Relaxed structures: Fm-3m PbS(100) on F-43m GaAs(100)

2 cells of PbS(100) on 2 of GaAs(100), with [010] along [001]; the film is strained by −5.0% and −5.0% in the plane and +1.4% along its normal. The learned potential PET-MAD placed the film on the substrate, for up to three pairs of terminations. DFT then relaxed up to 6 Å on each side of the interface, with the rest of the substrate held and the rest of the film rigid, and the same atoms of each slab alone.

The interface (16 As, 16 Ga, 16 Pb and 16 S atoms), relaxed in r2SCAN+rVV10:
64
Lattice="3.9949 3.9949 0 -3.9949 3.9949 0 0 0 57.6" pbc="T T F"
Ga -3.994 3.994 6.638
As -0.006 2.286 6.733
As -0.003 5.702 6.733
Ga 1.994 1.995 8.24
Ga 1.993 5.991 8.239
As -2 3.992 9.688
As 1.999 3.991 9.687
Ga 0 0 11.095
Ga 0 3.995 11.095
As 0 1.998 12.508
As 0 5.992 12.508
Ga -1.998 1.998 13.92
Ga 1.998 1.998 13.92
As -1.998 3.995 15.333
As 1.997 3.995 15.333
Ga 0 0 16.745
Ga 0 3.995 16.745
As 0 1.998 18.158
As 0 5.992 18.158
Ga -1.998 1.998 19.57
Ga 1.998 1.998 19.57
As -1.998 3.995 20.982
As 1.997 3.995 20.982
Ga 0 0.02 22.407
Ga 0 3.991 22.389
As -0.001 2.021 23.821
As -0.001 5.99 23.789
Ga -1.974 5.975 25.233
Ga 1.971 5.974 25.233
As -2.262 4.006 26.682
As 2.255 4.005 26.683
Ga -0.003 3.699 27.28
S -0.004 2.498 29.312
Pb -2.172 4.271 29.744
Pb 2.162 4.272 29.745
S -0.005 6.087 29.809
Pb -0.004 6.162 32.717
S -2.017 4.186 32.818
S 2.009 4.184 32.819
Pb -0.004 2.225 32.899
S -0.005 2.193 35.794
Pb -2.002 4.19 35.794
Pb 1.993 4.19 35.794
S -0.005 6.188 35.794
Pb -0.005 2.193 38.806
S -2.002 4.19 38.806
S 1.993 4.19 38.806
Pb -0.005 6.188 38.806
S -0.005 2.193 41.819
Pb -2.002 4.19 41.819
Pb 1.993 4.19 41.819
S -0.005 6.188 41.819
Pb -0.005 2.193 44.831
S -2.002 4.19 44.831
S 1.993 4.19 44.831
Pb -0.005 6.188 44.831
Pb -1.996 4.19 47.937
Pb 1.999 4.19 47.937
S 0.003 2.192 48.072
S 0.003 6.187 48.072
S -2.001 4.19 50.739
S 1.994 4.19 50.739
Pb -0.004 2.189 50.929
Pb -0.004 6.184 50.929

The strained slab of Fm-3m PbS(100) alone (16 Pb and 16 S atoms), relaxed in r2SCAN+rVV10:
32
Lattice="3.9949 3.9949 0 -3.9949 3.9949 0 0 0 34.56" pbc="T T F"
Pb -1.998 4.211 6.664
Pb 1.997 4.209 6.664
S 0 2.216 6.852
S 0.002 6.211 6.854
S -1.997 4.213 9.518
S 2 4.213 9.517
Pb 0.001 2.217 9.653
Pb 0 6.21 9.653
S -0.004 2.216 12.761
Pb -2.001 4.214 12.761
Pb 1.994 4.214 12.761
S -0.004 6.211 12.761
Pb -0.004 2.216 15.773
S -2.001 4.214 15.773
S 1.994 4.214 15.773
Pb -0.004 6.211 15.773
S -0.004 2.216 18.786
Pb -2.001 4.214 18.786
Pb 1.994 4.214 18.786
S -0.004 6.211 18.786
Pb -0.004 2.216 21.798
S -2.001 4.214 21.798
S 1.994 4.214 21.798
Pb -0.004 6.211 21.798
Pb -1.994 4.214 24.904
Pb 2 4.214 24.904
S 0.004 2.216 25.039
S 0.004 6.211 25.039
S -2 4.214 27.706
S 1.995 4.214 27.706
Pb -0.003 2.213 27.896
Pb -0.003 6.208 27.896

The interface (16 As, 16 Ga, 16 Pb and 16 S atoms), relaxed in r2SCAN+rVV10:
64
Lattice="3.9949 3.9949 0 -3.9949 3.9949 0 0 0 60.48" pbc="T T F"
As 0.002 5.972 6.611
Ga -1.498 5.989 8.396
Ga 1.494 5.989 8.403
As -1.999 3.994 9.722
As 1.998 3.991 9.724
Ga 0 0.022 11.156
Ga -0.001 3.974 11.155
As 0 1.998 12.571
As 0 5.992 12.571
Ga -1.998 1.998 13.983
Ga 1.998 1.998 13.983
As -1.998 3.995 15.395
As 1.997 3.995 15.395
Ga 0 0 16.808
Ga 0 3.995 16.808
As 0 1.998 18.22
As 0 5.992 18.22
Ga -1.998 1.998 19.633
Ga 1.998 1.998 19.633
As -1.998 3.995 21.045
As 1.997 3.995 21.045
Ga 0 0 22.457
Ga 0 3.995 22.457
As -0.017 1.998 23.893
As -0.004 5.993 23.853
Ga -1.986 5.996 25.271
Ga 1.96 5.995 25.3
As -2.003 4.013 26.717
As 1.993 3.983 26.718
Ga -0.007 0.475 28.036
Ga -0.008 3.529 28.034
As -0.207 2.003 29.838
Pb 2.007 2.019 31.901
Pb -1.82 2.021 32.635
S 0.26 3.974 32.765
S -3.735 4.063 32.769
S -1.763 2.022 35.629
Pb -3.746 4.034 35.569
Pb 0.248 4.006 35.567
S -1.743 6.018 35.749
Pb -1.754 2.019 38.656
S -3.751 4.016 38.656
S 0.244 4.016 38.656
Pb -1.754 6.014 38.656
S -1.754 2.019 41.669
Pb -3.751 4.016 41.669
Pb 0.244 4.016 41.669
S -1.754 6.014 41.669
Pb -1.754 2.019 44.681
S -3.751 4.016 44.681
S 0.244 4.016 44.681
Pb -1.754 6.014 44.681
S -1.754 2.019 47.693
Pb -3.751 4.016 47.693
Pb 0.244 4.016 47.693
S -1.754 6.014 47.693
Pb -1.747 2.019 50.799
Pb -1.747 6.014 50.799
S -3.744 4.016 50.934
S 0.251 4.016 50.934
S -1.753 2.019 53.602
S -1.753 6.014 53.602
Pb -3.751 4.013 53.791
Pb 0.244 4.013 53.791
